Relaxed structures: Pmc21 ScAlN2(100) [wurtzite (11-20)] on Pmn21 Cu3AsS4(010)

3 cells of ScAlN2(100) on 2 of Cu3AsS4(010), with [010] along [001]; the film is strained by +3.2% and −0.9% in the plane and −0.9% along its normal. The learned potential PET-MAD placed the film on the substrate, for up to three pairs of terminations. DFT then relaxed up to 6 Å on each side of the interface, with the rest of the substrate held and the rest of the film rigid, and the same atoms of each slab alone.

The interface (36 Al, 16 As, 48 Cu, 72 N, 64 S and 36 Sc atoms), relaxed in r2SCAN+rVV10:
272
Lattice="6.1074 0 0 0 14.6702 0 0 0 57.6" pbc="T T F"
S 0.669 1.859 6.983
S 0.67 5.47 6.985
S 0.669 9.194 6.983
S 0.67 12.805 6.985
Cu 2.725 1.772 7.7
Cu 2.726 5.554 7.7
Cu 2.725 9.107 7.7
Cu 2.726 12.889 7.7
S 3.825 3.664 7.959
S 3.825 10.999 7.959
As 6.079 3.664 8.066
As 6.079 10.999 8.066
Cu 0.078 7.332 8.192
Cu 0.078 14.667 8.192
S 3.882 7.331 8.299
S 3.882 14.666 8.299
Cu 3.032 3.666 10.134
Cu 3.032 11.001 10.134
S 0.753 3.672 10.186
S 0.753 11.007 10.186
S 0.798 -0.001 10.364
S 0.798 7.334 10.364
As 3.042 7.333 10.378
As 3.042 14.668 10.378
Cu 6.064 1.872 11.303
Cu 6.062 5.469 11.308
Cu 6.064 9.207 11.303
Cu 6.062 12.804 11.308
S 3.807 1.86 11.37
S 3.804 5.471 11.37
S 3.807 9.195 11.37
S 3.804 12.806 11.37
S 0.753 1.839 13.435
S 0.753 5.497 13.435
S 0.753 9.174 13.435
S 0.753 12.832 13.435
Cu 3.01 1.821 13.494
Cu 3.01 5.515 13.494
Cu 3.01 9.156 13.494
Cu 3.01 12.85 13.494
As 0.002 3.668 14.505
S 3.871 3.668 14.478
As 0.002 11.003 14.505
S 3.871 11.003 14.478
S 3.833 0 14.586
Cu 6.101 0 14.58
S 3.833 7.335 14.586
Cu 6.101 7.335 14.58
S 0.779 3.668 16.595
Cu 3.048 3.668 16.602
S 0.779 11.003 16.595
Cu 3.048 11.003 16.602
S 0.817 0 16.703
As 3.055 0 16.676
S 0.817 7.335 16.703
As 3.055 7.335 16.676
S 3.807 1.829 17.746
Cu 6.064 1.847 17.687
S 3.807 5.506 17.746
Cu 6.064 5.488 17.687
S 3.807 9.164 17.746
Cu 6.064 9.182 17.687
S 3.807 12.841 17.746
Cu 6.064 12.823 17.687
S 0.753 1.839 19.818
S 0.753 5.497 19.818
S 0.753 9.174 19.818
S 0.753 12.832 19.818
Cu 3.01 1.821 19.877
Cu 3.01 5.515 19.877
Cu 3.01 9.156 19.877
Cu 3.01 12.85 19.877
As 0.002 3.668 20.888
S 3.871 3.668 20.861
As 0.002 11.003 20.888
S 3.871 11.003 20.861
S 3.833 0 20.969
Cu 6.101 0 20.963
S 3.833 7.335 20.969
Cu 6.101 7.335 20.963
S 0.779 3.668 22.978
Cu 3.048 3.668 22.984
S 0.779 11.003 22.978
Cu 3.048 11.003 22.984
S 0.817 0 23.086
As 3.055 0 23.059
S 0.817 7.335 23.086
As 3.055 7.335 23.059
S 3.807 1.829 24.129
Cu 6.064 1.847 24.07
S 3.807 5.506 24.129
Cu 6.064 5.488 24.07
S 3.807 9.164 24.129
Cu 6.064 9.182 24.07
S 3.807 12.841 24.129
Cu 6.064 12.823 24.07
S 0.832 12.832 26.122
S 0.727 1.905 26.195
Cu 2.96 1.916 26.235
S 0.797 9.106 26.175
S 0.71 5.525 26.266
Cu 2.974 5.569 26.284
Cu 3.056 9.149 26.272
Cu 3.081 12.832 26.275
S 3.792 0.065 27.246
As 0.132 10.976 27.177
S 3.975 10.995 27.212
Cu 6.044 14.654 27.184
S 3.818 3.713 27.261
As 6.067 3.704 27.396
S 3.83 7.359 27.427
Cu 6.107 7.347 27.487
S 0.797 0.279 29.238
S 1.156 10.978 29.191
Cu 2.941 3.704 29.356
Cu 3.463 10.935 29.416
As 3.048 14.516 29.367
S 0.697 3.775 29.532
As 3.051 7.409 29.537
S 0.821 7.51 29.62
Cu 0.083 12.929 29.589
S 3.7 1.762 30.381
S 3.793 5.523 30.462
S 4.02 9.115 30.65
Cu 6.097 5.638 30.706
S 4.368 12.506 30.811
Cu 5.772 1.163 30.94
Cu 5.849 10.762 30.99
Sc 0.316 8.204 32.478
Sc 2.444 11.023 32.516
Sc 2.398 1.243 32.632
Sc 0.242 3.459 32.584
Sc 0.22 13.42 32.561
N 0.316 0.918 32.719
N 0.26 5.615 32.653
Sc 2.37 5.785 32.679
N 0.412 10.424 32.706
N 2.219 3.289 32.974
N 2.195 7.837 32.996
N 2.136 13.008 32.964
N 3.586 10.396 34.111
N 3.588 0.661 34.206
N 5.246 7.943 34.159
Al 3.433 8.491 34.239
Al 5.412 10.943 34.208
N 5.225 12.85 34.175
Al 5.386 1.22 34.307
N 5.242 3.101 34.253
N 3.606 5.493 34.289
Al 5.389 6.053 34.252
Al 3.417 13.435 34.289
Al 3.443 3.627 34.38
Sc 0.367 8.42 35.795
N 0.318 10.61 35.843
Sc 0.38 13.274 35.813
N 0.315 0.797 35.871
Sc 2.475 1.082 35.914
Sc 0.4 3.558 35.851
N 0.337 5.727 35.859
Sc 2.495 6.053 35.913
Sc 2.508 10.852 35.858
N 2.533 3.231 36.002
N 2.548 8.208 35.951
N 2.549 13.043 35.961
N 3.69 0.675 37.521
Al 5.496 1.214 37.521
N 5.379 3.102 37.521
Al 3.576 3.667 37.521
N 3.69 5.565 37.521
Al 5.496 6.104 37.521
N 5.379 7.992 37.521
Al 3.576 8.557 37.521
N 3.69 10.455 37.521
Al 5.496 10.994 37.521
N 5.379 12.882 37.521
Al 3.576 13.447 37.521
N 0.367 0.835 39.166
Sc 2.539 1.115 39.167
N 2.589 3.3 39.166
Sc 0.42 3.558 39.166
N 0.367 5.725 39.166
Sc 2.539 6.005 39.167
N 2.589 8.19 39.166
Sc 0.42 8.448 39.166
N 0.367 10.615 39.166
Sc 2.539 10.895 39.167
N 2.589 13.08 39.166
Sc 0.42 13.338 39.166
N 3.69 0.675 40.811
Al 5.496 1.214 40.812
N 5.379 3.102 40.811
Al 3.576 3.667 40.811
N 3.69 5.565 40.811
Al 5.496 6.104 40.812
N 5.379 7.992 40.811
Al 3.576 8.557 40.811
N 3.69 10.455 40.811
Al 5.496 10.994 40.812
N 5.379 12.882 40.811
Al 3.576 13.447 40.811
N 0.367 0.835 42.457
Sc 2.539 1.115 42.458
N 2.589 3.3 42.457
Sc 0.42 3.558 42.456
N 0.367 5.725 42.457
Sc 2.539 6.005 42.458
N 2.589 8.19 42.457
Sc 0.42 8.448 42.456
N 0.367 10.615 42.457
Sc 2.539 10.895 42.458
N 2.589 13.08 42.457
Sc 0.42 13.338 42.456
N 3.69 0.675 44.102
Al 5.496 1.214 44.102
N 5.379 3.102 44.102
Al 3.576 3.667 44.102
N 3.69 5.565 44.102
Al 5.496 6.104 44.102
N 5.379 7.992 44.102
Al 3.576 8.557 44.102
N 3.69 10.455 44.102
Al 5.496 10.994 44.102
N 5.379 12.882 44.102
Al 3.576 13.447 44.102
N 0.367 0.835 45.748
Sc 2.539 1.115 45.749
N 2.589 3.3 45.748
Sc 0.42 3.558 45.748
N 0.367 5.725 45.748
Sc 2.539 6.005 45.749
N 2.589 8.19 45.748
Sc 0.42 8.448 45.748
N 0.367 10.615 45.748
Sc 2.539 10.895 45.749
N 2.589 13.08 45.748
Sc 0.42 13.338 45.748
N 3.681 0.669 47.407
Al 5.486 1.215 47.356
N 5.386 3.111 47.407
Al 3.581 3.663 47.355
N 3.681 5.559 47.407
Al 5.486 6.105 47.356
N 5.386 8.001 47.407
Al 3.581 8.553 47.355
N 3.681 10.45 47.407
Al 5.486 10.995 47.356
N 5.386 12.891 47.407
Al 3.581 13.443 47.355
N 0.357 0.821 48.999
N 2.607 3.267 49
N 0.357 5.711 48.999
N 2.607 8.157 49
N 0.357 10.601 48.999
N 2.607 13.047 49
Sc 2.511 1.108 49.085
Sc 0.454 3.553 49.082
Sc 2.511 5.998 49.085
Sc 0.454 8.443 49.082
Sc 2.511 10.888 49.085
Sc 0.454 13.333 49.082
Al 5.279 1.299 50.359
Al 3.794 3.744 50.358
Al 5.279 6.19 50.359
Al 3.794 8.634 50.358
Al 5.279 11.079 50.359
Al 3.794 13.524 50.358
N 3.658 0.611 50.662
N 5.417 3.057 50.662
N 3.658 5.501 50.662
N 5.417 7.947 50.662
N 3.658 10.391 50.662
N 5.417 12.837 50.662

The strained slab of Pmc21 ScAlN2(100) [wurtzite (11-20)] alone (36 Al, 72 N and 36 Sc atoms), relaxed in r2SCAN+rVV10:
144
Lattice="6.1074 0 0 0 14.6702 0 0 0 32" pbc="T T F"
Sc 2.549 1.146 6.982
Sc 0.519 3.592 6.985
Sc 2.55 6.038 6.982
Sc 0.518 8.482 6.985
Sc 2.55 10.925 6.983
Sc 0.519 13.37 6.985
N 0.554 0.79 7.123
N 2.514 3.236 7.12
N 0.554 5.683 7.123
N 2.514 8.128 7.12
N 0.554 10.573 7.123
N 2.514 13.016 7.12
N 3.745 0.684 8.574
Al 5.569 1.227 8.625
N 5.429 3.128 8.575
Al 3.604 3.673 8.624
N 3.745 5.574 8.574
Al 5.569 6.118 8.626
N 5.428 8.018 8.576
Al 3.604 8.563 8.625
N 3.745 10.464 8.575
Al 5.569 11.007 8.626
N 5.428 12.908 8.577
Al 3.604 13.453 8.624
Sc 2.59 1.139 10.249
Sc 2.59 6.028 10.249
Sc 2.59 10.92 10.25
N 0.418 0.865 10.285
N 2.646 3.314 10.283
Sc 0.473 3.581 10.252
N 0.418 5.754 10.285
N 2.645 8.204 10.284
Sc 0.473 8.472 10.253
N 0.418 10.644 10.286
N 2.645 13.095 10.284
Sc 0.473 13.362 10.253
N 3.738 0.713 11.904
Al 5.545 1.252 11.904
N 5.428 3.14 11.904
Al 3.625 3.705 11.904
N 3.738 5.603 11.904
Al 5.545 6.142 11.904
N 5.428 8.03 11.904
Al 3.625 8.595 11.904
N 3.738 10.493 11.904
Al 5.545 11.032 11.904
N 5.428 12.92 11.904
Al 3.625 13.485 11.904
N 0.416 0.873 13.55
N 2.638 3.338 13.55
Sc 0.469 3.596 13.549
N 0.416 5.763 13.55
N 2.638 8.228 13.55
Sc 0.469 8.486 13.549
N 0.416 10.653 13.55
N 2.638 13.118 13.55
Sc 0.469 13.376 13.549
Sc 2.587 1.153 13.551
Sc 2.587 6.043 13.551
Sc 2.587 10.933 13.551
N 3.738 0.713 15.195
Al 5.545 1.252 15.195
N 5.428 3.14 15.195
Al 3.625 3.705 15.195
N 3.738 5.603 15.195
Al 5.545 6.142 15.195
N 5.428 8.03 15.195
Al 3.625 8.595 15.195
N 3.738 10.493 15.195
Al 5.545 11.032 15.195
N 5.428 12.92 15.195
Al 3.625 13.485 15.195
N 0.416 0.873 16.841
Sc 2.587 1.153 16.842
N 2.638 3.338 16.841
Sc 0.469 3.596 16.84
N 0.416 5.763 16.841
Sc 2.587 6.043 16.842
N 2.638 8.228 16.841
Sc 0.469 8.486 16.84
N 0.416 10.653 16.841
Sc 2.587 10.933 16.842
N 2.638 13.118 16.841
Sc 0.469 13.376 16.84
N 3.738 0.713 18.486
Al 5.545 1.252 18.486
N 5.428 3.14 18.486
Al 3.625 3.705 18.486
N 3.738 5.603 18.486
Al 5.545 6.142 18.486
N 5.428 8.03 18.486
Al 3.625 8.595 18.486
N 3.738 10.493 18.486
Al 5.545 11.032 18.486
N 5.428 12.92 18.486
Al 3.625 13.485 18.486
N 0.416 0.873 20.131
Sc 2.587 1.153 20.133
N 2.638 3.338 20.131
Sc 0.469 3.596 20.131
N 0.416 5.763 20.131
Sc 2.587 6.043 20.133
N 2.638 8.228 20.131
Sc 0.469 8.486 20.131
N 0.416 10.653 20.131
Sc 2.587 10.933 20.133
N 2.638 13.118 20.131
Sc 0.469 13.376 20.131
Al 5.535 1.253 21.739
Al 3.63 3.701 21.739
Al 5.535 6.143 21.739
Al 3.63 8.591 21.739
Al 5.535 11.033 21.739
Al 3.63 13.481 21.739
N 3.73 0.708 21.79
N 5.434 3.149 21.79
N 3.73 5.598 21.79
N 5.434 8.039 21.79
N 3.73 10.488 21.79
N 5.434 12.93 21.79
N 0.405 0.859 23.383
N 2.656 3.305 23.383
N 0.405 5.749 23.383
N 2.656 8.195 23.383
N 0.405 10.639 23.383
N 2.656 13.085 23.383
Sc 2.56 1.146 23.468
Sc 0.502 3.591 23.465
Sc 2.56 6.036 23.468
Sc 0.502 8.481 23.465
Sc 2.56 10.926 23.468
Sc 0.502 13.371 23.465
Al 5.327 1.338 24.743
Al 3.842 3.782 24.742
Al 5.327 6.228 24.743
Al 3.842 8.672 24.742
Al 5.327 11.118 24.743
Al 3.842 13.562 24.742
N 3.706 0.649 25.046
N 5.465 3.095 25.046
N 3.706 5.539 25.046
N 5.465 7.985 25.046
N 3.706 10.429 25.046
N 5.465 12.875 25.046

The interface (36 Al, 16 As, 48 Cu, 72 N, 64 S and 36 Sc atoms), relaxed in r2SCAN+rVV10:
272
Lattice="6.1074 0 0 0 14.6702 0 0 0 57.6" pbc="T T F"
S 0.669 1.859 7.055
S 0.67 5.47 7.057
S 0.669 9.194 7.055
S 0.67 12.805 7.057
Cu 2.725 1.772 7.772
Cu 2.726 5.554 7.772
Cu 2.725 9.107 7.772
Cu 2.726 12.889 7.772
S 3.825 3.664 8.031
S 3.825 10.999 8.031
As 6.079 3.664 8.138
As 6.079 10.999 8.138
Cu 0.078 7.332 8.265
Cu 0.078 14.667 8.265
S 3.882 7.331 8.371
S 3.882 14.666 8.371
Cu 3.032 3.666 10.206
Cu 3.032 11.001 10.206
S 0.753 3.672 10.258
S 0.753 11.007 10.258
S 0.798 -0.001 10.436
S 0.798 7.334 10.436
As 3.042 7.333 10.45
As 3.042 14.668 10.45
S 3.807 1.86 11.442
Cu 6.064 1.872 11.375
S 3.804 5.471 11.443
Cu 6.062 5.469 11.381
S 3.807 9.195 11.442
Cu 6.064 9.207 11.375
S 3.804 12.806 11.443
Cu 6.062 12.804 11.381
S 0.753 1.839 13.507
S 0.753 5.497 13.507
S 0.753 9.174 13.507
S 0.753 12.832 13.507
Cu 3.01 1.821 13.567
Cu 3.01 5.515 13.567
Cu 3.01 9.156 13.567
Cu 3.01 12.85 13.567
As 0.002 3.668 14.577
S 3.871 3.668 14.55
As 0.002 11.003 14.577
S 3.871 11.003 14.55
S 3.833 0 14.659
Cu 6.101 0 14.652
S 3.833 7.335 14.659
Cu 6.101 7.335 14.652
As 3.055 0 16.748
S 0.779 3.668 16.667
Cu 3.048 3.668 16.674
As 3.055 7.335 16.748
S 0.779 11.003 16.667
Cu 3.048 11.003 16.674
S 0.817 0 16.776
S 0.817 7.335 16.776
S 3.807 1.829 17.818
Cu 6.064 1.847 17.759
S 3.807 5.506 17.818
Cu 6.064 5.488 17.759
S 3.807 9.164 17.818
Cu 6.064 9.182 17.759
S 3.807 12.841 17.818
Cu 6.064 12.823 17.759
S 0.753 1.839 19.89
Cu 3.01 1.821 19.949
S 0.753 5.497 19.89
Cu 3.01 5.515 19.949
S 0.753 9.174 19.89
Cu 3.01 9.156 19.949
S 0.753 12.832 19.89
Cu 3.01 12.85 19.949
S 3.871 3.668 20.933
S 3.871 11.003 20.933
S 3.833 0 21.041
Cu 6.101 0 21.035
As 0.002 3.668 20.96
S 3.833 7.335 21.041
Cu 6.101 7.335 21.035
As 0.002 11.003 20.96
As 3.055 0 23.131
S 0.779 3.668 23.05
Cu 3.048 3.668 23.057
As 3.055 7.335 23.131
S 0.779 11.003 23.05
Cu 3.048 11.003 23.057
S 0.817 0 23.158
S 0.817 7.335 23.158
Cu 6.064 1.847 24.142
Cu 6.064 5.488 24.142
Cu 6.064 9.182 24.142
Cu 6.064 12.823 24.142
S 3.807 1.829 24.201
S 3.807 5.506 24.201
S 3.807 9.164 24.201
S 3.807 12.841 24.201
S 0.762 1.888 26.232
S 0.829 12.781 26.195
Cu 2.996 1.932 26.324
S 0.788 9.073 26.265
Cu 3.071 12.831 26.339
S 0.695 5.498 26.392
Cu 2.992 5.654 26.406
Cu 3.095 8.929 26.38
S 3.922 0.06 27.236
As 0.046 10.928 27.22
S 3.916 10.924 27.155
Cu 0.063 14.646 27.25
As 6.044 3.64 27.448
S 3.793 3.732 27.386
Cu 5.881 7.335 27.475
S 3.673 7.319 27.776
Cu 3.117 11.099 29.221
S 1.018 0.148 29.286
S 0.88 10.966 29.287
As 3.242 14.634 29.331
Cu 2.905 3.558 29.474
S 0.632 3.649 29.626
S 0.482 7.506 29.704
Cu 0.044 12.955 29.694
S 4.087 12.888 30.315
As 2.7 7.55 30.495
S 3.795 1.704 30.595
S 3.622 5.366 30.678
Cu 5.979 9.454 30.715
Cu 0.089 1.696 30.82
Cu 5.859 5.682 30.754
S 3.73 9.732 30.893
N 0.669 0.627 32.424
N 2.287 7.426 32.351
N 0.498 5.271 32.511
N 0.693 9.971 32.481
N 2.16 12.574 32.532
Al 2.381 1.315 32.597
Al 2.351 5.483 32.622
Al 2.344 10.768 32.584
Al 0.631 13.446 32.645
N 2.284 3.157 32.659
Al 0.51 3.461 32.741
Al 0.617 8.166 32.709
Sc 3.449 8.188 33.992
Sc 5.557 10.702 33.956
N 5.576 12.938 34.038
Sc 3.39 13.157 34.002
N 3.349 0.693 34.102
Sc 5.507 0.922 34.063
Sc 5.479 5.739 34.116
N 5.575 7.88 34.148
N 3.402 10.365 34.14
N 5.578 3.05 34.219
Sc 3.455 3.346 34.24
N 3.363 5.481 34.232
N 0.541 0.458 35.725
N 2.266 7.827 35.682
N 0.541 10.277 35.691
Al 2.381 10.799 35.732
N 2.269 12.709 35.72
Al 0.45 13.236 35.742
Al 2.347 0.997 35.767
N 2.23 2.876 35.811
Al 0.467 3.464 35.814
N 0.57 5.353 35.765
Al 2.357 5.927 35.782
Al 0.451 8.374 35.761
N 3.344 0.634 37.388
Sc 5.516 0.914 37.389
N 5.566 3.098 37.388
Sc 3.397 3.357 37.387
N 3.344 5.524 37.388
Sc 5.516 5.804 37.389
N 5.566 7.988 37.388
Sc 3.397 8.247 37.387
N 3.344 10.414 37.388
Sc 5.516 10.694 37.389
N 5.566 12.879 37.388
Sc 3.397 13.137 37.387
N 0.559 0.474 39.033
Al 2.366 1.013 39.033
N 2.249 2.901 39.033
Al 0.446 3.465 39.033
N 0.559 5.364 39.033
Al 2.366 5.903 39.033
N 2.249 7.791 39.033
Al 0.446 8.355 39.033
N 0.559 10.254 39.033
Al 2.366 10.793 39.033
N 2.249 12.681 39.033
Al 0.446 13.245 39.033
N 3.344 0.634 40.679
Sc 5.516 0.914 40.68
N 5.566 3.098 40.679
Sc 3.397 3.357 40.678
N 3.344 5.524 40.679
Sc 5.516 5.804 40.68
N 5.566 7.988 40.679
Sc 3.397 8.247 40.678
N 3.344 10.414 40.679
Sc 5.516 10.694 40.68
N 5.566 12.879 40.679
Sc 3.397 13.137 40.678
N 0.559 0.474 42.324
Al 2.366 1.013 42.324
N 2.249 2.901 42.324
Al 0.446 3.465 42.324
N 0.559 5.364 42.324
Al 2.366 5.903 42.324
N 2.249 7.791 42.324
Al 0.446 8.355 42.324
N 0.559 10.254 42.324
Al 2.366 10.793 42.324
N 2.249 12.681 42.324
Al 0.446 13.245 42.324
N 3.344 0.634 43.969
Sc 5.516 0.914 43.971
N 5.566 3.098 43.969
Sc 3.397 3.357 43.969
N 3.344 5.524 43.969
Sc 5.516 5.804 43.971
N 5.566 7.988 43.969
Sc 3.397 8.247 43.969
N 3.344 10.414 43.969
Sc 5.516 10.694 43.971
N 5.566 12.879 43.969
Sc 3.397 13.137 43.969
N 0.559 0.474 45.615
Al 2.366 1.013 45.615
N 2.249 2.901 45.615
Al 0.446 3.465 45.615
N 0.559 5.364 45.615
Al 2.366 5.903 45.615
N 2.249 7.791 45.615
Al 0.446 8.355 45.615
N 0.559 10.254 45.615
Al 2.366 10.793 45.615
N 2.249 12.681 45.615
Al 0.446 13.245 45.615
N 3.348 0.631 47.23
N 5.574 3.081 47.232
N 3.348 5.521 47.23
N 5.574 7.971 47.232
N 3.348 10.411 47.23
N 5.574 12.861 47.232
Sc 5.519 0.902 47.266
Sc 3.401 3.345 47.26
Sc 5.519 5.792 47.266
Sc 3.401 8.236 47.26
Sc 5.519 10.682 47.266
Sc 3.401 13.126 47.26
Al 2.399 0.978 48.905
N 2.254 2.89 48.949
Al 0.417 3.424 48.908
Al 2.399 5.868 48.905
N 2.254 7.78 48.949
Al 0.417 8.314 48.908
Al 2.399 10.758 48.905
N 2.254 12.67 48.949
Al 0.417 13.204 48.908
N 0.564 0.444 48.951
N 0.564 5.334 48.951
N 0.564 10.224 48.951
N 3.478 0.559 50.413
N 5.45 3.003 50.418
N 3.478 5.449 50.413
N 5.45 7.893 50.418
N 3.478 10.339 50.413
N 5.45 12.783 50.418
Sc 5.481 0.891 50.564
Sc 3.447 3.335 50.559
Sc 5.481 5.781 50.564
Sc 3.447 8.225 50.559
Sc 5.481 10.671 50.564
Sc 3.447 13.115 50.559

The strained slab of Pmc21 ScAlN2(100) [wurtzite (11-20)] alone (36 Al, 72 N and 36 Sc atoms), relaxed in r2SCAN+rVV10:
144
Lattice="6.1074 0 0 0 14.6702 0 0 0 32" pbc="T T F"
N 0.522 0.424 6.955
N 2.281 2.869 6.956
N 0.522 5.314 6.955
N 2.281 7.759 6.956
N 0.522 10.204 6.955
N 2.281 12.649 6.956
Al 2.151 1.108 7.239
Al 0.652 3.552 7.239
Al 2.151 5.997 7.239
Al 0.652 8.442 7.239
Al 2.151 10.887 7.239
Al 0.652 13.333 7.239
Sc 5.479 0.916 8.532
Sc 3.43 3.361 8.533
Sc 5.479 5.806 8.532
Sc 3.43 8.251 8.533
Sc 5.479 10.696 8.532
Sc 3.43 13.141 8.533
N 3.328 0.629 8.618
N 5.581 3.075 8.618
N 3.328 5.519 8.618
N 5.581 7.965 8.617
N 3.328 10.409 8.618
N 5.581 12.855 8.617
N 0.544 0.486 10.218
N 2.256 2.928 10.217
N 0.544 5.376 10.218
N 2.256 7.818 10.217
N 0.544 10.266 10.218
N 2.256 12.708 10.217
Al 2.35 1.031 10.257
Al 0.451 3.479 10.257
Al 2.349 5.921 10.257
Al 0.451 8.369 10.257
Al 2.349 10.811 10.257
Al 0.451 13.259 10.257
N 3.342 0.645 11.869
Sc 5.513 0.925 11.87
N 5.564 3.11 11.869
Sc 3.395 3.368 11.868
N 3.342 5.535 11.869
Sc 5.513 5.815 11.87
N 5.564 8 11.869
Sc 3.395 8.258 11.868
N 3.342 10.425 11.869
Sc 5.513 10.705 11.87
N 5.564 12.89 11.869
Sc 3.395 13.148 11.868
N 0.557 0.485 13.514
Al 2.364 1.024 13.514
N 2.246 2.912 13.514
Al 0.443 3.476 13.514
N 0.557 5.375 13.514
Al 2.364 5.914 13.514
N 2.246 7.802 13.514
Al 0.443 8.366 13.514
N 0.557 10.265 13.514
Al 2.364 10.804 13.514
N 2.246 12.692 13.514
Al 0.443 13.257 13.514
N 3.342 0.645 15.16
Sc 5.513 0.925 15.161
N 5.564 3.11 15.16
Sc 3.395 3.368 15.159
N 3.342 5.535 15.16
Sc 5.513 5.815 15.161
N 5.564 8 15.16
Sc 3.395 8.258 15.159
N 3.342 10.425 15.16
Sc 5.513 10.705 15.161
N 5.564 12.89 15.16
Sc 3.395 13.148 15.159
N 0.557 0.485 16.805
Al 2.364 1.024 16.805
N 2.246 2.912 16.805
Al 0.443 3.476 16.805
N 0.557 5.375 16.805
Al 2.364 5.914 16.805
N 2.246 7.802 16.805
Al 0.443 8.366 16.805
N 0.557 10.265 16.805
Al 2.364 10.804 16.805
N 2.246 12.692 16.805
Al 0.443 13.257 16.805
N 3.342 0.645 18.451
Sc 5.513 0.925 18.452
N 5.564 3.11 18.451
Sc 3.395 3.368 18.45
N 3.342 5.535 18.451
Sc 5.513 5.815 18.452
N 5.564 8 18.451
Sc 3.395 8.258 18.45
N 3.342 10.425 18.451
Sc 5.513 10.705 18.452
N 5.564 12.89 18.451
Sc 3.395 13.148 18.45
N 0.557 0.485 20.096
Al 2.364 1.024 20.096
N 2.246 2.912 20.096
Al 0.443 3.476 20.096
N 0.557 5.375 20.096
Al 2.364 5.914 20.096
N 2.246 7.802 20.096
Al 0.443 8.366 20.096
N 0.557 10.265 20.096
Al 2.364 10.804 20.096
N 2.246 12.692 20.096
Al 0.443 13.257 20.096
N 3.345 0.642 21.711
Sc 5.517 0.913 21.747
N 5.572 3.092 21.714
Sc 3.399 3.357 21.741
N 3.345 5.532 21.711
Sc 5.517 5.803 21.747
N 5.572 7.982 21.714
Sc 3.399 8.247 21.741
N 3.345 10.422 21.711
Sc 5.517 10.693 21.747
N 5.572 12.872 21.714
Sc 3.399 13.137 21.741
N 0.561 0.455 23.433
Al 2.397 0.989 23.386
N 2.252 2.901 23.43
Al 0.414 3.435 23.389
N 0.561 5.346 23.433
Al 2.397 5.88 23.386
N 2.252 7.791 23.43
Al 0.414 8.325 23.389
N 0.561 10.236 23.433
Al 2.397 10.77 23.386
N 2.252 12.681 23.43
Al 0.414 13.215 23.389
N 3.475 0.57 24.894
N 5.447 3.014 24.899
N 3.475 5.46 24.894
N 5.447 7.904 24.899
N 3.475 10.35 24.894
N 5.447 12.794 24.899
Sc 5.478 0.902 25.045
Sc 3.445 3.346 25.04
Sc 5.478 5.792 25.045
Sc 3.445 8.236 25.04
Sc 5.478 10.682 25.045
Sc 3.445 13.126 25.04
